Relaxed structures: amorphous SiO2/HfO2 with an oxide layer of 50% Ba and 50% Ge

Each slab has the added oxide between SiO2 below and HfO2 above. Learned potentials melted, quenched and relaxed it. DFT then relaxed only its middle, for up to 12 steps.

A slab (Ba4Ge4Hf24O108Si24), relaxed in r2SCAN:
164
Lattice="10.5 0 0 0 10.5 0 0 0 29" pbc="T T F"
O 4.016 4.548 5.194
O 1.372 5.433 5.313
O 9.2 5.596 5.266
O 5.059 8.904 5.275
O 6.581 5.103 5.4
O 3.246 7.139 5.373
O 7.426 7.683 5.439
O 7.062 10.428 5.512
O 5.934 2.507 5.558
O 8.515 2.015 5.661
O 2.529 9.743 5.652
O 0.161 3.307 5.834
Si 2.9 5.617 5.781
Si 7.759 6.128 5.848
Si 5.436 4.038 5.865
Si 3.629 8.592 5.945
Si 6.535 8.962 5.941
O 0.315 0.647 5.964
Si 0.003 4.905 5.987
Si 7.073 1.446 6.091
Si 9.963 1.967 6.364
Si 1.467 10.311 6.737
O 2.956 5.472 7.407
O 5.168 4.098 7.481
O 7.894 6.068 7.459
O 0.84 8.974 7.455
O 10.377 5.223 7.586
O 3.792 8.636 7.581
O 6.391 8.9 7.58
O 7.075 1.338 7.71
O 2.117 0.875 7.811
O 5.305 6.587 7.94
O 9.82 1.981 7.984
Si 4.356 5.309 8.205
O 4.625 1.343 8.289
Si 5.158 8.145 8.322
Si 9.157 5.873 8.439
O 9.507 7.471 8.794
Si 3.176 1.182 8.949
Si 10.476 8.781 8.855
Si 6.08 1.336 9.008
O 9.731 10.218 9.272
Si 9.745 1.37 9.464
O 2.777 2.525 9.782
O 4.272 4.892 9.762
O 9.202 4.979 9.79
O 6.553 0.075 9.933
O 5.091 8.402 9.899
O 1.09 8.369 9.974
O 3.132 10.437 9.991
O 8.496 2.286 10.082
O 6.833 4.618 10.138
O 5.736 2.444 10.162
O 0.466 1.705 10.486
Si 8.245 3.891 10.564
Si 5.383 4.018 10.62
Si 5.997 9.353 10.883
Si 1.806 2.397 11.08
Si 3.313 10.379 11.594
Ge 1.145 8.322 11.69
O 7.032 8.493 11.682
O 1.514 3.81 11.805
O 4.912 10.214 11.886
O 2.59 1.292 12.092
O 8.314 3.898 12.147
O 5.106 3.992 12.169
O 0.863 6.638 12.206
O 2.721 8.953 12.184
O 0.089 9.625 12.176
Ba 6.763 1.782 12.762
Si 1.256 5.098 12.852
Ba 8.302 6.559 12.922
O 9.658 1.58 13.207
Si 10.245 0.049 13.501
O 10.328 4.701 13.579
Ba 4.474 6.821 13.613
O 2.499 5.222 13.803
O 8.993 9.631 14.001
Ge 9.801 3.103 14.227
O 6.322 9.073 14.309
O 1.021 0.269 14.411
O 6.565 5.585 14.617
O 5.704 2.615 14.964
Ba 3.079 2.797 15.025
O 8.204 3.098 15.013
Si 7.795 9.299 15.008
O 3.513 0.002 15.133
Ge 6.646 4.039 15.33
O 0.475 2.805 15.431
O 7.409 0.163 15.792
O 4.247 7.976 15.95
O 8.088 7.974 15.863
O 1.051 8.603 15.885
Hf 5.208 9.77 15.868
Ge 1.913 10.147 15.85
O 1.702 0.981 17.026
Hf 7.307 1.782 17.04
O 6.555 3.794 17.132
O 5.476 0.816 17.224
O 9.259 1.491 17.422
O 2.272 3.734 17.388
O 9.537 4.138 17.393
Hf 0.453 2.727 17.534
O 5.939 8.802 17.639
O 2.646 9.331 17.672
O 9.463 9.357 17.677
Hf 0.703 8.156 17.807
Hf 3.988 7.726 17.915
Hf 7.925 7.95 17.921
O 4.511 5.836 18.205
O 9.733 6.866 18.248
O 2.129 6.752 18.315
O 7.339 6.193 18.719
O 7.381 1.065 18.941
Hf 2.613 4.845 18.939
Hf 5.989 4.685 19.016
Hf 9.255 5.059 19.038
Hf 9.324 0.226 19.102
Hf 2.267 0.26 19.124
Hf 5.666 10.394 19.12
O 0.567 1.404 19.271
O 4.044 0.98 19.389
O 0.665 4.133 19.456
O 0.743 9.24 19.542
O 4.234 3.791 19.604
O 7.725 3.773 19.595
O 4.301 8.818 19.608
O 7.724 9.108 19.578
O 2.435 5.017 21.206
O 5.937 5.018 21.205
O 9.435 5.017 21.204
O 2.434 10.269 21.218
O 5.936 10.268 21.215
O 9.433 10.268 21.22
O 2.435 2.488 21.405
O 5.932 2.489 21.406
O 9.433 2.49 21.406
O 2.435 7.743 21.41
O 5.933 7.742 21.409
O 9.435 7.742 21.41
Hf 0.685 3.603 21.687
Hf 4.184 3.602 21.689
Hf 7.683 3.604 21.688
Hf 0.685 8.856 21.702
Hf 4.185 8.855 21.7
Hf 7.684 8.856 21.701
Hf 2.434 1.019 22.8
Hf 5.934 1.017 22.799
Hf 9.433 1.021 22.801
Hf 2.434 6.264 22.792
Hf 5.933 6.265 22.792
Hf 9.434 6.263 22.792
O 0.684 2.165 23.217
O 4.182 2.163 23.22
O 7.682 2.165 23.218
O 0.684 4.968 23.162
O 4.185 4.968 23.162
O 7.687 4.97 23.162
O 0.684 7.409 23.221
O 4.183 7.409 23.222
O 7.682 7.409 23.221
O 0.685 10.223 23.177
O 4.188 10.221 23.174
O 7.682 10.222 23.176

A slab (Ba4Ge4Hf24O108Si24), relaxed in r2SCAN:
164
Lattice="10.5 0 0 0 10.5 0 0 0 30" pbc="T T F"
O 6.726 3.791 5.434
O 4.233 2.712 5.503
O 1.91 1.123 5.893
O 9.252 4.657 5.93
Si 5.255 3.833 6.119
O 4.84 5.424 6.097
O 0.233 6.815 6.247
O 0.331 9.541 6.268
Si 3.357 1.663 6.42
Si 7.985 3.82 6.461
O 4.16 0.255 6.647
O 8.543 8.26 6.722
O 8.288 2.269 6.78
Si 10.364 5.351 6.885
Si 10.164 8.204 6.882
Si 1.011 0.326 6.994
O 1.026 4.237 7.028
O 6.202 9.382 7.121
O 4.175 7.852 7.253
Si 4.406 6.244 7.463
Si 4.647 9.438 7.5
O 10.489 1.35 7.7
O 2.946 2.609 7.701
O 5.408 3.419 7.715
Si 7.622 9.087 7.775
O 7.623 4.59 7.852
O 3.037 5.492 7.854
Si 8.918 1.454 8.018
Si 2.288 4.052 8.029
O 8.337 10.475 8.112
O 1.908 10.267 8.219
O 9.9 5.67 8.417
O 10.433 8.205 8.496
Si 6.268 4.406 8.705
O 5.475 5.844 8.672
O 4.267 9.809 9.042
O 7.386 8.302 9.16
O 8.599 2.178 9.416
Si 10.288 6.881 9.423
Si 2.787 10.263 9.562
O 2.006 4.06 9.653
O 1.19 6.523 10.102
O 6.637 3.769 10.18
O 2.831 1.171 10.363
O 2.075 9.201 10.542
O 9.204 7.159 10.586
Si 7.784 2.655 10.693
Si 7.915 8.136 10.665
Si 1.731 5.18 10.814
O 8.171 9.647 11.182
O 7.008 1.486 11.516
O 6.824 7.436 11.62
O 8.843 3.361 11.68
O 3.021 5.66 11.691
O 0.599 4.66 11.837
Si 2.365 1.542 11.884
O 0.827 2.099 11.864
Si 1.58 9.322 12.077
Si 7.416 0.074 12.272
O 4.367 7.824 12.283
O 0.04 9.703 12.282
Si 10.362 3.319 12.36
O 3.439 2.536 12.566
O 2.381 0.112 12.72
O 1.81 7.876 12.737
Si 3.116 6.918 12.752
Si 5.882 8.088 12.835
O 6.151 9.714 12.815
Ba 6.18 4.763 12.994
O 8.399 0.433 13.518
O 10.125 3.233 13.932
Ge 9.841 9.951 13.886
O 6.144 7.216 14.118
Si 3.677 2.512 14.236
O 3.223 6.357 14.255
O 9.239 8.375 14.287
O 9 5.673 14.508
O 4.201 1.025 14.702
O 4.652 3.674 14.698
O 2.183 2.451 14.877
O 7.372 3.571 14.939
O 0.347 0.154 15.063
Ge 9.037 3.991 15.105
Ge 9.643 7.067 15.376
O 2.783 8.952 15.38
Hf 2.342 0.407 15.476
Ge 2.513 7.285 15.63
O 0.841 6.71 15.67
Ba 6.36 1.498 16.18
Ba 6.248 5.955 16.414
O 9.631 3.717 16.687
O 8.721 7.221 16.802
Ba 1.844 3.952 16.973
O 3.281 6.543 16.986
O 2.677 0.893 17.288
O 5.123 1.58 18.44
O 7.845 1.856 18.364
O 7.783 5.356 18.509
O 10.368 5.44 18.627
O 5.078 5.658 18.615
O 5.082 8.926 18.56
O 7.812 9.046 18.639
O 10.368 1.904 18.672
O 2.568 8.895 18.663
O 10.28 8.988 18.662
Hf 8.997 3.651 18.788
Hf 3.775 0.087 18.861
Hf 8.955 7.208 18.873
Hf 3.852 7.27 18.927
Hf 8.965 0.203 19.082
O 2.052 3.705 19.623
Hf 6.238 1.977 20.098
Hf 6.329 5.31 20.133
O 2.255 6.906 20.088
Hf 1.122 8.918 20.093
O 2.252 0.396 20.151
Hf 1.086 2.028 20.217
O 7.537 3.585 20.212
Hf 1.013 5.354 20.233
Hf 6.409 8.955 20.168
O 7.474 7.149 20.276
O 7.503 0.274 20.448
O 4.949 0.141 20.618
O 10.159 3.68 20.633
O 10.242 7.209 20.591
O 10.258 0.164 20.655
O 5.079 3.65 20.662
O 4.961 7.285 20.652
O 0.887 1.94 22.29
O 6.137 1.943 22.289
O 0.884 5.431 22.291
O 6.136 5.433 22.291
O 0.883 8.931 22.287
O 6.132 8.936 22.286
O 3.609 1.933 22.49
O 8.858 1.934 22.484
O 3.607 5.431 22.49
O 8.857 5.433 22.487
O 3.604 8.929 22.484
O 8.856 8.935 22.478
Hf 4.718 0.181 22.771
Hf 9.97 0.184 22.77
Hf 4.723 3.683 22.777
Hf 9.973 3.684 22.774
Hf 4.718 7.181 22.773
Hf 9.97 7.183 22.77
Hf 2.134 1.93 23.877
Hf 7.385 1.932 23.873
Hf 2.133 5.428 23.879
Hf 7.385 5.433 23.876
Hf 2.132 8.927 23.874
Hf 7.384 8.933 23.869
O 0.836 0.185 24.243
O 6.088 0.187 24.243
O 0.836 7.18 24.246
O 6.088 7.188 24.244
O 3.277 0.175 24.297
O 8.529 0.181 24.294
O 0.84 3.683 24.252
O 3.282 3.679 24.303
O 6.091 3.686 24.253
O 8.532 3.682 24.297
O 3.278 7.18 24.301
O 8.529 7.186 24.295

A slab (Ba4Ge4Hf24O108Si24), relaxed in r2SCAN:
164
Lattice="10.5 0 0 0 10.5 0 0 0 30" pbc="T T F"
O 2.177 1.953 5.283
O 4.917 3.121 5.545
O 10.025 1.533 5.701
O 7.594 2.522 5.797
O 1.139 9.95 5.803
O 7.888 10.375 5.93
Si 1.027 1.058 6.061
Si 3.613 2.255 6.056
O 4.228 0.771 6.23
Si 8.544 1.323 6.346
O 7.317 7.693 6.327
Si 6.32 3.353 6.382
O 6.665 4.953 6.389
O 0.892 7.412 6.541
O 9.104 5.886 6.662
O 3.289 8.769 6.681
Si 1.653 8.799 6.85
O 0.946 4.78 6.884
Si 7.343 9.203 6.93
Si 7.544 6.204 6.969
Si 0.102 6.146 7.191
Si 4.272 9.977 7.199
O 5.803 9.532 7.322
O 3.107 3.1 7.356
O 1.308 1.248 7.667
O 6.145 2.661 7.86
Si 2.081 4.221 7.891
O 8.712 1.345 7.99
O 3.034 5.487 8.247
O 8.376 9.32 8.21
O 1.35 9.315 8.392
O 7.179 6.339 8.548
O 3.615 0.023 8.584
Si 2.012 0.276 8.778
O 10.498 6.438 8.771
Si 8.544 0.18 9.114
O 1.482 3.76 9.351
O 5.182 4.301 9.434
Si 5.839 2.833 9.46
Si 4.061 5.424 9.498
O 4.841 6.816 9.703
Si 6.465 6.94 9.899
O 9.832 10.353 9.989
O 7.311 0.388 10.102
O 1.567 1.03 10.133
O 4.771 1.792 10.153
O 7.22 2.917 10.287
Si 0.173 6.883 10.331
O 6.564 8.493 10.345
O 1.157 8.116 10.683
O 3.214 5.08 10.836
Si 1.751 4.339 10.852
O 9.19 7.062 10.931
Si 0.174 0.812 10.975
O 9.698 2.077 11.194
O 0.773 5.589 11.157
Si 6.856 9.815 11.228
O 6.843 6.112 11.253
O 3.255 10.046 11.334
Si 4.27 0.842 11.406
Si 8.361 2.983 11.442
O 8.881 4.489 11.431
O 5.598 0.05 11.936
Si 8.381 5.98 11.89
Ge 1.811 9.157 11.98
O 1.658 3.254 12.055
O 0.638 10.47 12.281
O 7.951 9.567 12.387
O 3.801 1.85 12.596
O 7.708 2.542 12.846
Ba 4.5 6.727 12.943
Si 2.808 3.018 13.286
O 2.233 8.173 13.292
O 8.634 6.177 13.413
O 3.335 4.472 13.577
Ba 0.601 5.754 14.011
Si 7.542 9.394 13.973
O 6.118 8.684 14.097
Ge 7.575 2.117 14.523
O 7.294 0.402 14.621
O 2.34 2.278 14.665
O 5.62 5.67 14.815
Ba 4.415 0.25 14.876
O 8.704 8.698 14.863
O 5.981 2.676 15.02
O 8.961 2.636 15.434
Ge 5.516 4.244 15.72
O 3.749 8.537 15.983
O 0.795 4.261 16.15
O 0.644 7.093 16.24
Ba 6.247 7.543 16.434
O 3.963 3.987 16.548
Hf 2.147 2.748 16.703
Hf 9.515 8.459 16.651
O 6.637 4.603 17.04
Hf 2.167 8.312 16.981
O 0.525 9.618 17.128
Ge 9.294 2.494 17.188
O 3.425 1.165 17.25
O 0.356 1.717 17.419
O 8.169 9.521 17.606
Hf 0.503 5.375 17.769
O 7.736 1.993 17.9
O 9.241 6.847 17.928
O 9.353 4.043 18.072
O 2.273 6.658 18.165
O 2.08 4.04 18.311
Hf 3.963 4.973 18.474
O 5.12 6.647 18.488
Hf 7.225 3.924 18.814
O 2.462 9.283 18.758
O 5.483 9.424 18.793
Hf 3.916 0.321 19.045
Hf 0.548 0.076 19.102
Hf 7.301 0.054 19.149
O 5.346 3.927 19.339
O 5.667 1.345 19.436
O 2.08 1.277 19.542
O 9.233 0.836 19.578
Hf 9.117 7.205 19.932
O 0.227 8.533 19.857
O 7.608 5.575 20.026
O 0.332 5.819 19.998
Hf 2.116 7.441 20.09
Hf 5.569 7.718 20.067
O 7.536 8.481 20.066
O 3.414 5.619 20.238
O 3.809 8.272 20.645
O 7.448 3.033 20.832
O 0.318 3.036 21.028
O 3.809 2.995 21.144
O 3.912 0.514 21.219
O 0.422 0.479 21.287
O 7.318 0.508 21.257
Hf 9.16 1.94 21.445
Hf 5.563 2.05 21.424
Hf 2.072 2.054 21.498
O 2.08 6.471 21.864
O 5.582 6.47 21.858
O 9.095 6.467 21.863
Hf 0.352 4.934 22.062
Hf 3.852 4.937 22.061
Hf 7.357 4.935 22.061
O 2.085 9.042 22.541
O 5.591 9.043 22.529
O 9.085 9.038 22.543
O 2.101 3.948 22.559
O 9.101 3.944 22.568
O 5.602 3.951 22.558
Hf 0.331 10.14 23.088
Hf 3.832 10.143 23.078
Hf 7.333 10.142 23.089
O 2.091 0.978 23.243
O 5.589 0.978 23.245
O 9.092 0.974 23.261
Hf 2.088 7.374 23.669
Hf 5.589 7.379 23.664
Hf 9.091 7.37 23.671
O 0.342 6.119 23.808
O 3.841 6.123 23.802
O 7.342 6.125 23.799
O 0.337 8.56 24.389
O 3.844 8.565 24.381
O 7.331 8.563 24.389

A slab (Ba4Ge4Hf24O108Si24), relaxed in r2SCAN:
164
Lattice="10.5 0 0 0 10.5 0 0 0 29" pbc="T T F"
O 7.251 0.693 5.086
O 0.292 7.362 5.117
O 4.544 0.043 5.17
O 1.915 9.595 5.241
O 9.718 9.804 5.202
O 3.735 7.748 5.311
O 0.119 4.393 5.534
O 5.562 2.706 5.559
Si 5.759 1.071 5.723
Si 0.486 8.895 5.686
Si 3.477 9.357 5.692
Si 8.717 0.44 5.818
O 9.642 1.796 5.816
O 4.323 5.068 5.816
Si 0.344 5.976 6.013
Si 3.5 6.407 6.273
Si 5.507 4.121 6.431
Si 10.071 3.192 6.528
O 1.92 6.02 6.491
O 6.832 5.11 6.563
O 9.479 6.137 6.943
O 5.866 0.78 7.319
O 8.721 3.647 7.293
O 0.529 8.757 7.32
O 3.595 9.379 7.32
O 8.28 10.356 7.289
Si 8.234 5.179 7.43
O 0.654 3.058 7.745
O 4.152 6.838 7.7
O 6.113 8.684 7.705
O 5.189 3.599 7.939
Si 6.819 10.139 7.972
Si 4.563 8.34 8.124
O 0.574 0.648 8.316
Si 0.458 9.596 8.692
O 2.953 2.403 8.828
Si 1.296 2.125 8.881
O 7.939 5.533 8.931
Si 4.461 2.902 9.227
O 9.617 9.137 9.577
O 6.925 10.208 9.567
O 5.197 1.575 9.748
O 4.37 8.575 9.681
O 1.676 9.119 9.672
O 0.845 2.716 10.28
Ba 8.639 3.863 10.487
Si 6.128 0.633 10.617
O 4.666 3.846 10.603
Si 9.249 8.62 11.088
Si 4.516 8.764 11.249
O 8.209 7.359 11.288
Si 1.582 9.191 11.29
O 7.266 1.472 11.373
O 5.188 10.213 11.599
O 1.423 0.24 11.679
Ba 1.754 4.706 11.705
O 0.257 8.313 11.735
O 9.636 1.822 11.814
O 5.49 7.625 11.799
O 6.549 5.282 11.904
O 3.008 8.633 11.889
O 8.49 9.782 11.92
Si 5.235 4.279 12.132
Si 6.887 6.883 12.143
Si 8.464 0.829 12.402
Si 0.601 1.396 12.484
O 9.866 4.962 12.658
O 3.982 4.84 12.908
O 1.561 2.48 13.103
O 5.831 3.043 13.135
O 10.128 0.452 13.512
O 7.065 7.208 13.714
O 7.637 1.12 13.781
Si 6.964 2.52 14.264
Ge 9.446 4.709 14.283
O 8.055 3.67 14.39
Ba 3.573 2.904 14.825
O 1.163 6.465 14.934
O 1.098 9.197 14.866
O 8.704 9.061 14.98
Ge 10.102 10.133 15.058
Ge 8.011 7.466 15.165
O 0.225 3.941 15.306
O 9.006 6.059 15.341
O 6.262 2.171 15.689
Ba 4.674 9.385 15.69
Si 1.255 7.873 15.776
Ge 1.312 5.07 16.03
O 10.028 0.921 16.162
O 3.251 0.861 16.258
O 3.004 4.948 16.369
O 6.841 7.544 16.468
O 2.719 7.814 16.47
O 0.026 7.866 16.829
Hf 6.607 1.852 17.738
O 8.421 2.962 17.752
O 1.027 5.363 17.804
O 5.304 0.114 17.904
O 1.381 2.681 17.876
O 4.678 2.652 17.933
O 8.18 0.429 18.031
O 4.972 5.37 18.011
Hf 3.165 6.456 18.001
O 1.216 0.134 18.089
Hf 2.982 1.363 18.09
Hf 10.057 1.557 18.052
O 8.372 5.851 18.217
Hf 6.468 6.698 18.32
O 4.587 7.862 18.429
Hf 10.17 6.797 18.49
O 1.715 7.61 19.017
O 6.864 8.335 19.408
O 6.622 2.997 19.499
Hf 4.777 3.963 19.524
Hf 8.352 4.149 19.472
O 9.804 8.403 19.543
Hf 5.065 9.525 19.519
Hf 1.352 3.953 19.551
Hf 1.19 9.424 19.598
Hf 8.279 9.768 19.624
O 10.064 2.987 19.684
O 3.033 2.826 19.846
O 3.05 5.394 19.835
O 3.156 10.394 19.823
O 10.059 0.357 20.012
O 6.57 5.49 20.045
O 6.565 0.29 20.147
O 10.2 5.477 20.067
O 1.342 4.312 21.694
O 4.842 4.311 21.691
O 8.339 4.313 21.695
O 1.343 9.563 21.691
O 4.84 9.559 21.692
O 8.339 9.562 21.689
O 1.342 1.589 21.886
O 4.841 1.586 21.887
O 8.34 1.589 21.886
O 1.34 6.838 21.885
O 4.841 6.835 21.886
O 8.34 6.837 21.886
Hf 3.09 0.472 22.177
Hf 6.59 0.472 22.177
Hf 10.091 0.475 22.173
Hf 3.089 5.721 22.175
Hf 6.59 5.721 22.177
Hf 10.09 5.723 22.177
Hf 1.342 3.058 23.277
Hf 4.842 3.057 23.275
Hf 8.341 3.057 23.277
Hf 1.342 8.308 23.273
Hf 4.841 8.306 23.276
Hf 8.341 8.308 23.273
O 3.091 4.349 23.648
O 6.588 4.348 23.649
O 3.09 9.598 23.649
O 6.591 9.599 23.648
O 10.09 9.601 23.643
O 3.091 1.908 23.704
O 6.591 1.908 23.703
O 10.091 1.91 23.701
O 10.091 4.351 23.65
O 3.09 7.157 23.7
O 6.591 7.158 23.702
O 10.091 7.161 23.701

A slab (Ba4Ge4Hf24O108Si24), relaxed in r2SCAN:
164
Lattice="10.5 0 0 0 10.5 0 0 0 29" pbc="T T F"
O 6.674 5.241 5.069
O 9.338 4.465 5.209
O 5.724 2.921 5.313
O 8.583 6.984 5.298
O 5.652 0.36 5.442
O 3.814 4.537 5.524
O 0.122 8.522 5.54
O 7.84 9.416 5.536
O 0.932 2.723 5.585
Si 8.158 5.497 5.698
O 5.369 8.294 5.688
O 1.144 0.239 5.783
Si 5.435 4.437 5.767
O 3.397 1.702 5.876
O 3.029 6.829 5.905
Si 9.041 8.372 5.954
Si 5.002 1.686 6.059
Si 6.322 9.556 6.102
Si 0.051 3.935 6.163
Si 1.845 1.586 6.285
O 1.177 5.092 6.385
O 2.973 9.179 6.43
Si 1.333 9.261 6.387
Si 2.759 5.348 6.486
Si 4.019 7.942 6.52
O 5.596 4.886 7.329
O 8.157 5.403 7.326
O 5.412 1.902 7.604
O 9.838 3.473 7.558
O 8.956 8.503 7.576
O 6.14 9.698 7.72
O 1.737 1.59 7.905
O 0.969 8.95 7.943
O 4.577 7.365 7.957
O 3.217 5.222 8.069
Si 8.679 4.283 8.376
Si 4.744 5.787 8.382
O 9.903 0.354 8.638
Si 9.995 9.21 8.589
O 7.448 3.324 8.834
Si 6.212 2.263 8.98
Si 0.763 1.189 9.163
Si 5.845 9.918 9.323
O 4.228 10.239 9.439
O 6.625 0.864 9.644
O 9.278 5.094 9.631
O 0.134 2.467 9.92
O 5.32 3.12 10.041
O 4.903 5.681 9.964
O 9.892 8.537 10.058
O 1.725 0.361 10.155
O 6.329 8.748 10.245
Ba 1.78 6.36 10.262
Si 3.244 10.496 10.731
Si 5.515 4.449 10.942
O 7.033 5.07 11.128
Si 8.64 5.183 11.146
O 2.977 8.93 11.308
Ge 0.241 3.117 11.535
O 1.441 4.341 11.555
Si 9.671 8.169 11.647
O 9.157 6.622 11.651
O 3.839 0.944 11.83
O 9.211 3.916 11.949
Ba 5.43 7.551 12.194
O 0.667 8.134 12.248
O 4.803 4.386 12.328
O 8.772 9.135 12.537
O 0.469 1.868 12.715
Si 2.232 8.369 12.674
O 2.848 6.9 12.826
Ba 5.842 1.596 13.372
O 8.424 1.351 13.665
O 6.18 9.56 13.655
Ba 2.721 4.284 13.789
O 2.469 9.453 13.836
O 7.591 7.166 13.924
Si 9.946 1.54 13.983
Ge 7.749 9.01 13.987
O 0.109 0.21 14.692
O 10.33 2.851 14.98
O 8.718 4.913 14.994
O 6.112 5.254 15.007
Si 7.541 6.048 15.093
Ge 1.748 10.389 15.128
O 2.522 1.396 15.576
O 4.561 3.03 15.646
O 8.293 9.383 15.594
Si 9.239 3.648 15.867
O 3.45 5.419 16.188
O 8.087 2.609 16.335
Ge 5.071 4.624 16.287
O 7.719 6.779 16.488
O 1.971 9.301 16.48
Hf 3.239 2.163 17.286
O 9.928 4.183 17.304
Hf 8.318 9.265 17.509
O 4.365 0.514 17.727
O 5.653 5.736 17.782
O 9.586 0.404 17.856
O 9.532 7.641 17.946
O 4.52 3.706 17.962
Hf 3.001 9.49 18.116
O 7.066 0.321 18.153
Hf 8.205 2.042 18.224
O 1.988 3.656 18.233
Hf 3.158 5.496 18.152
O 3.651 7.551 18.18
O 1.948 0.905 18.434
O 7.615 4.11 18.414
Hf 7.922 6.127 18.361
O 6.967 8.12 18.599
O 1.379 6.002 18.978
Hf 0.271 4.194 19.104
Hf 0.313 0.374 19.422
Hf 5.329 7.384 19.418
O 1.512 9.101 19.421
Hf 5.487 0.706 19.468
Hf 5.844 4.101 19.501
Hf 0.198 7.578 19.503
O 6.826 2.244 19.739
O 9.832 2.328 19.661
O 9.496 5.775 19.84
O 4.266 2.211 19.941
O 4.166 5.621 19.942
O 4.498 9.34 19.857
O 6.728 5.922 20.009
O 9.499 9.3 19.968
O 0.189 0.522 21.566
O 5.437 0.513 21.561
O 0.182 4.03 21.562
O 5.431 4.016 21.556
O 0.19 7.536 21.573
O 5.439 7.512 21.564
O 2.902 4.019 21.749
O 2.908 0.52 21.758
O 8.158 0.52 21.761
O 8.155 4.026 21.756
O 2.909 7.522 21.761
O 8.161 7.525 21.768
Hf 4.018 2.271 22.038
Hf 9.268 2.275 22.042
Hf 4.022 5.769 22.039
Hf 4.024 9.27 22.044
Hf 9.273 5.775 22.052
Hf 9.276 9.275 22.056
Hf 6.684 0.518 23.149
Hf 1.434 4.023 23.146
Hf 6.68 4.019 23.144
Hf 1.435 0.523 23.15
Hf 1.44 7.525 23.156
Hf 6.685 7.517 23.152
O 0.134 2.282 23.516
O 5.383 2.27 23.515
O 0.141 5.779 23.526
O 5.387 5.762 23.518
O 0.14 9.283 23.537
O 5.388 9.266 23.522
O 2.578 2.274 23.568
O 7.825 2.271 23.567
O 2.584 5.769 23.567
O 7.83 5.768 23.577
O 2.583 9.275 23.573
O 7.83 9.271 23.579

A slab (Ba4Ge4Hf24O108Si24), relaxed in r2SCAN:
164
Lattice="10.5 0 0 0 10.5 0 0 0 29" pbc="T T F"
O 9.456 5.36 5.081
O 6.75 5.894 5.103
O 4.896 7.964 5.077
O 4.37 0.25 5.377
O 0.571 7.324 5.377
O 1.628 4.806 5.463
O 4.18 5.397 5.535
O 2.514 9.02 5.479
Si 5.356 6.507 5.696
O 6.089 2.103 5.844
O 3.513 2.834 5.822
Si 0.357 5.767 5.816
Si 4.083 9.208 5.801
O 0.042 10.028 5.831
Si 8.049 5.33 5.908
Si 1.043 8.726 6.038
Si 3.06 4.377 6.136
Si 4.574 1.642 6.195
O 7.927 3.803 6.416
O 8.487 1.21 6.613
Si 7.349 2.369 6.824
Si 9.803 0.37 7.035
O 8.207 6.273 7.228
O 5.62 6.753 7.278
O 0.142 5.611 7.437
O 4.476 9.098 7.382
O 1.114 8.47 7.63
O 0.369 1.413 7.74
O 4.504 1.344 7.8
O 2.906 4.525 7.759
Si 4.758 7.742 8.216
O 9.441 9.755 8.164
Si 9.351 6.058 8.342
O 6.78 2.412 8.361
O 3.315 7.041 8.382
Si 0.017 8.71 8.788
Si 5.5 1.584 9.011
Si 3.108 5.567 8.981
O 9.68 7.408 9.138
Si 0.272 1.947 9.242
O 0.367 3.502 9.58
O 8.981 5.096 9.622
O 5.538 8.058 9.598
O 5.64 0.136 9.715
O 9.283 1.452 9.733
O 4.423 5.064 9.854
O 1.941 5.781 10.049
O 1.408 1.226 10.133
O 4.718 2.439 10.09
O 0.614 9.27 10.216
Si 5.181 9.339 10.554
Si 9.916 4.274 10.69
Si 4.29 3.762 10.84
O 3.692 8.943 11.088
Si 0.945 0.076 11.162
Si 8.981 1.565 11.321
O 2.76 3.687 11.344
O 9.107 3.166 11.602
Si 1.998 5.144 11.568
O 7.55 1.06 11.772
O 0.393 4.976 11.786
O 6.138 9.371 11.866
O 10.091 0.548 11.983
O 5.365 3.876 12.051
O 2.084 10.418 12.283
Si 2.814 8.981 12.535
O 2.933 5.918 12.602
Ba 5.756 6.635 12.667
Si 6.631 0.174 12.783
O 8.38 5.903 12.812
O 5.385 1.233 13.082
O 1.581 8.072 13.093
Si 5.437 2.863 13.364
O 3.931 8.664 13.659
Ba 9.398 8.273 13.871
O 6.832 3.261 14.026
O 1.021 2.5 14.076
O 4.055 3.221 14.12
O 7.262 10.067 14.088
Hf 8.127 4.789 14.323
Hf 2.738 6.897 14.538
Ge 2.51 2.717 14.752
O 4.509 6.153 14.973
O 7.106 6.251 15.066
O 1.607 5.403 15.176
O 9.544 4.363 15.631
Ba 4.919 9.906 15.75
O 9.663 9.559 16.106
Ba 9.754 1.665 16.22
O 2.97 1.895 16.174
O 9.924 6.881 16.298
O 2.681 7.958 16.264
Ge 0.391 5.213 16.421
Hf 5.776 5.878 16.518
O 6.361 3.947 16.766
O 5.781 7.93 17.182
O 0.98 3.628 17.264
Ge 9.778 8.339 17.301
O 4.754 0.872 17.901
O 7.65 1.284 17.899
O 1.092 5.999 17.947
O 7.487 6.2 17.948
O 1.063 0.894 17.963
O 4.144 6.034 17.987
Hf 2.36 2.442 18.096
Hf 6.036 2.571 18.166
Hf 2.562 7.427 18.167
O 4.167 3.341 18.263
O 0.616 8.571 18.465
O 8.363 8.721 18.464
Ge 6.749 7.758 18.651
O 3.008 9.139 19.173
O 9.469 3.922 19.296
Hf 7.836 0.111 19.469
O 6.175 9.27 19.505
Hf 1.074 10.292 19.529
O 6.206 4.021 19.611
Hf 4.117 4.86 19.61
Hf 0.613 4.987 19.636
Hf 7.939 5.149 19.617
Hf 4.482 10.442 19.598
O 2.292 3.832 19.723
O 9.713 0.601 19.972
O 2.7 1.126 19.988
O 6.171 1.278 20.081
O 2.633 6.401 20.065
O 9.613 6.376 20.115
O 6.286 6.681 20.061
O 0.903 0.02 21.703
O 4.413 0.021 21.704
O 7.904 0.019 21.707
O 0.903 5.271 21.703
O 4.41 5.272 21.705
O 7.904 5.268 21.707
O 0.903 2.544 21.896
O 4.406 2.546 21.898
O 7.903 2.544 21.904
O 0.905 7.795 21.895
O 4.408 7.796 21.899
O 7.906 7.794 21.901
Hf 2.655 1.432 22.187
Hf 6.154 1.428 22.192
Hf 9.653 1.429 22.19
Hf 2.656 6.681 22.187
Hf 6.156 6.679 22.191
Hf 9.654 6.68 22.189
Hf 0.904 4.015 23.285
Hf 4.405 4.015 23.287
Hf 7.904 4.015 23.29
Hf 0.907 9.265 23.286
Hf 4.409 9.265 23.288
Hf 7.907 9.264 23.29
O 2.656 0.058 23.656
O 6.155 0.055 23.666
O 9.655 0.057 23.662
O 2.653 2.867 23.711
O 6.152 2.865 23.718
O 9.655 2.867 23.715
O 2.654 5.307 23.657
O 6.154 5.305 23.664
O 9.653 5.307 23.661
O 2.656 8.117 23.712
O 6.157 8.114 23.717
O 9.658 8.117 23.713
